Relaxed structures: Fm-3m Pt(100) on Pcca BiGaO3(100)

13 cells of Pt(100) on 2 of BiGaO3(100), with [05-1] along [001]; the film is strained by +2.5% and −1.6% in the plane and −0.5% along its normal. The learned potential PET-MAD placed the film on the substrate, for up to three pairs of terminations. DFT then relaxed up to 6 Å on each side of the interface, with the rest of the substrate held and the rest of the film rigid, and the same atoms of each slab alone.

The interface (Bi28Ga28O84Pt78), relaxed in r2SCAN+rVV10:
218
Lattice="0 9.8779 0 -10.2863 0 0 0 0 43.2" pbc="T T F"
O -6.607 4.163 6.802
O -1.464 4.163 6.802
O -7.17 6.975 6.909
O -2.027 6.975 6.909
O -8.633 9.649 6.924
O -3.49 9.649 6.924
Bi -5.5 5.827 7.254
Bi -0.357 5.827 7.254
Bi -10.026 1.045 7.687
Bi -4.883 1.045 7.687
Ga -7.618 8.46 7.826
Ga -2.475 8.46 7.826
Ga -7.536 3.908 8.329
Ga -2.393 3.908 8.329
O -6.074 9.347 8.437
O -0.931 9.347 8.437
O -9.313 4.083 8.505
O -4.17 4.083 8.505
O -6.884 2.423 9.2
O -1.741 2.423 9.2
O -6.596 5.306 9.408
O -1.452 5.306 9.408
O -8.332 7.8 9.432
O -3.189 7.8 9.432
O -9.204 0.722 9.682
O -4.06 0.722 9.682
Bi -10.248 8.764 10.42
Bi -5.105 8.764 10.42
Ga -7.69 1.407 10.515
Ga -2.547 1.407 10.515
Bi -10.244 3.749 10.481
Bi -5.101 3.749 10.481
Ga -7.721 6.405 10.487
Ga -2.578 6.405 10.487
O -9.201 5.54 11.171
O -4.058 5.54 11.171
O -6.373 0.478 11.363
O -1.23 0.478 11.363
O -8.448 2.521 11.812
O -3.305 2.521 11.812
O -6.964 7.296 11.933
O -1.821 7.296 11.933
O -6.33 4.435 12.337
O -1.187 4.435 12.337
O -9.099 9.374 12.337
O -3.956 9.374 12.337
Bi -5.143 1.125 13.178
Bi 0 1.125 13.178
Ga -7.715 3.549 13.178
Ga -2.572 3.549 13.178
Bi -5.143 6.064 13.178
Bi 0 6.064 13.178
Ga -7.715 8.488 13.178
Ga -2.572 8.488 13.178
O -9.099 4.435 14.019
O -3.956 4.435 14.019
O -6.33 9.374 14.019
O -1.187 9.374 14.019
O -6.997 2.47 14.532
O -1.854 2.47 14.532
O -8.432 7.408 14.532
O -3.289 7.408 14.532
O -9.099 0.504 15.044
O -3.956 0.504 15.044
O -6.33 5.443 15.044
O -1.187 5.443 15.044
Ga -7.715 1.39 15.885
Ga -2.572 1.39 15.885
Bi -5.143 3.814 15.885
Bi 0 3.814 15.885
Ga -7.715 6.329 15.885
Ga -2.572 6.329 15.885
Bi -5.143 8.753 15.885
Bi 0 8.753 15.885
O -6.33 0.504 16.726
O -1.187 0.504 16.726
O -9.099 5.443 16.726
O -3.956 5.443 16.726
O -8.432 2.47 17.238
O -3.289 2.47 17.238
O -6.997 7.408 17.238
O -1.854 7.408 17.238
O -6.33 4.435 17.751
O -1.187 4.435 17.751
O -9.099 9.374 17.751
O -3.956 9.374 17.751
Bi -5.143 1.125 18.592
Bi 0 1.125 18.592
Ga -7.715 3.549 18.592
Ga -2.572 3.549 18.592
Bi -5.143 6.064 18.592
Bi 0 6.064 18.592
Ga -7.715 8.488 18.592
Ga -2.572 8.488 18.592
O -9.099 4.435 19.433
O -3.956 4.435 19.433
O -6.33 9.374 19.433
O -1.187 9.374 19.433
O -3.347 7.302 19.761
O -8.416 7.355 19.91
O -6.953 2.511 19.964
O -1.922 2.567 20.059
O -9.062 0.515 20.385
O -3.95 0.551 20.533
O -6.293 5.399 20.462
O -1.134 5.513 20.527
Ga -7.689 1.374 21.246
Ga -7.679 6.316 21.247
Ga -2.623 6.386 21.18
Bi -5.076 3.835 21.322
Bi -0.13 3.784 21.267
Bi -0.016 8.796 21.317
Ga -2.587 1.415 21.402
Bi -5.194 8.825 21.375
O -1.062 0.649 22.107
O -3.926 5.512 22.123
O -6.407 0.472 22.188
O -8.892 5.244 22.173
O -1.962 7.793 22.176
O -8.492 2.382 22.608
O -6.957 7.417 22.59
O -3.278 2.264 22.927
O -6.257 4.434 23.138
Ga -7.979 4 23.306
O -1.208 4.263 23.271
O -9.101 9.34 23.31
O -4.204 9.259 23.405
Ga -2.595 8.473 23.76
Ga -7.713 8.359 23.98
Bi -10.181 1.127 24.095
Bi -5.01 6.079 24.067
Ga -2.526 3.381 24.245
Bi -5.154 1.169 24.311
Bi -0.2 5.916 24.355
O -2.794 6.82 24.601
O -1.309 9.409 24.648
O -4.14 4.233 24.672
O -9.051 4.253 24.743
O -6.57 9.34 25.104
O -8.278 7.031 25.203
Pt -6.918 6.111 26.577
Pt -3.028 6.921 26.624
Pt -7.895 0.187 26.659
Pt -3.83 0.868 26.665
Pt -2.163 3.066 26.656
Pt -8.48 3.832 26.657
Pt -4.594 4.568 26.65
Pt -5.353 8.388 26.656
Pt -1.56 9.254 26.659
Pt -10.186 1.635 26.799
Pt -6.187 2.344 26.758
Pt -9.471 7.767 26.76
Pt -0.744 5.411 26.866
Pt -5.795 0.455 28.644
Pt -6.576 4.321 28.61
Pt -4.985 6.555 28.578
Pt -7.359 8.061 28.618
Pt -3.417 8.815 28.638
Pt -1.86 1.207 28.699
Pt -8.176 2.041 28.671
Pt -4.198 2.745 28.674
Pt -0.275 3.51 28.714
Pt -2.673 5.035 28.694
Pt -8.941 5.786 28.656
Pt -1.052 7.373 28.684
Pt -9.714 9.599 28.678
Pt -7.736 0.106 30.596
Pt -3.821 0.843 30.606
Pt -10.126 1.615 30.624
Pt -6.186 2.393 30.589
Pt -2.25 3.132 30.619
Pt -8.545 3.915 30.612
Pt -4.625 4.671 30.592
Pt -0.653 5.428 30.605
Pt -6.958 6.188 30.588
Pt -3.031 6.944 30.61
Pt -9.323 7.701 30.599
Pt -5.389 8.45 30.575
Pt -1.428 9.216 30.625
Pt -5.785 0.481 32.54
Pt -1.829 1.241 32.54
Pt -8.159 2.001 32.54
Pt -4.203 2.761 32.54
Pt -0.247 3.521 32.54
Pt -6.577 4.281 32.54
Pt -2.62 5.04 32.54
Pt -8.95 5.8 32.54
Pt -4.994 6.56 32.54
Pt -1.038 7.32 32.54
Pt -7.368 8.08 32.54
Pt -3.412 8.84 32.54
Pt -9.742 9.6 32.54
Pt -7.764 0.102 34.488
Pt -3.808 0.862 34.488
Pt -10.138 1.621 34.488
Pt -6.182 2.381 34.488
Pt -2.225 3.141 34.488
Pt -8.555 3.901 34.488
Pt -4.599 4.661 34.488
Pt -0.643 5.421 34.488
Pt -6.973 6.181 34.488
Pt -3.017 6.94 34.488
Pt -9.347 7.7 34.488
Pt -5.39 8.46 34.488
Pt -1.434 9.22 34.488
Pt -5.787 0.483 36.389
Pt -1.83 1.243 36.389
Pt -8.16 2.003 36.389
Pt -4.204 2.763 36.389
Pt -0.248 3.522 36.389
Pt -6.578 4.282 36.389
Pt -2.622 5.042 36.389
Pt -8.952 5.802 36.389
Pt -4.995 6.562 36.389
Pt -1.039 7.322 36.389
Pt -7.369 8.081 36.389
Pt -3.413 8.841 36.389
Pt -9.743 9.601 36.389

The strained slab of Fm-3m Pt(100) alone (Pt78), relaxed in r2SCAN+rVV10:
78
Lattice="0 9.8779 0 -10.2863 0 0 0 0 23.04" pbc="T T F"
Pt -7.753 0.084 6.722
Pt -3.796 0.843 6.722
Pt -10.127 1.603 6.722
Pt -6.171 2.363 6.722
Pt -2.214 3.122 6.722
Pt -8.544 3.882 6.721
Pt -4.588 4.642 6.722
Pt -0.631 5.402 6.722
Pt -6.962 6.162 6.722
Pt -3.005 6.921 6.722
Pt -9.335 7.681 6.722
Pt -5.379 8.441 6.722
Pt -1.422 9.201 6.722
Pt -5.775 0.463 8.618
Pt -1.819 1.222 8.618
Pt -8.149 1.983 8.618
Pt -4.193 2.742 8.618
Pt -0.237 3.502 8.618
Pt -6.567 4.262 8.618
Pt -2.61 5.021 8.618
Pt -8.941 5.782 8.618
Pt -4.984 6.541 8.618
Pt -1.028 7.301 8.618
Pt -7.358 8.061 8.618
Pt -3.401 8.821 8.618
Pt -9.732 9.581 8.618
Pt -7.755 0.082 10.55
Pt -3.799 0.842 10.55
Pt -10.129 1.602 10.551
Pt -6.172 2.362 10.55
Pt -2.216 3.121 10.551
Pt -8.546 3.881 10.551
Pt -4.59 4.641 10.55
Pt -0.634 5.401 10.551
Pt -6.963 6.161 10.551
Pt -3.008 6.921 10.55
Pt -9.337 7.681 10.551
Pt -5.381 8.441 10.55
Pt -1.425 9.2 10.551
Pt -5.777 0.462 12.492
Pt -1.821 1.222 12.492
Pt -8.151 1.982 12.492
Pt -4.194 2.741 12.492
Pt -0.238 3.501 12.492
Pt -6.568 4.261 12.492
Pt -2.612 5.021 12.492
Pt -8.942 5.781 12.492
Pt -4.986 6.541 12.492
Pt -1.03 7.301 12.492
Pt -7.359 8.06 12.492
Pt -3.403 8.82 12.492
Pt -9.733 9.58 12.492
Pt -7.756 0.082 14.44
Pt -3.799 0.842 14.44
Pt -10.13 1.602 14.44
Pt -6.173 2.362 14.44
Pt -2.217 3.122 14.44
Pt -8.547 3.881 14.44
Pt -4.591 4.641 14.44
Pt -0.634 5.401 14.44
Pt -6.965 6.161 14.44
Pt -3.008 6.921 14.44
Pt -9.338 7.681 14.44
Pt -5.382 8.44 14.44
Pt -1.426 9.2 14.44
Pt -5.778 0.463 16.34
Pt -1.822 1.223 16.34
Pt -8.152 1.983 16.34
Pt -4.196 2.743 16.34
Pt -0.239 3.503 16.34
Pt -6.569 4.263 16.34
Pt -2.613 5.022 16.34
Pt -8.943 5.782 16.34
Pt -4.987 6.542 16.34
Pt -1.031 7.302 16.34
Pt -7.361 8.062 16.34
Pt -3.404 8.822 16.34
Pt -9.735 9.582 16.34
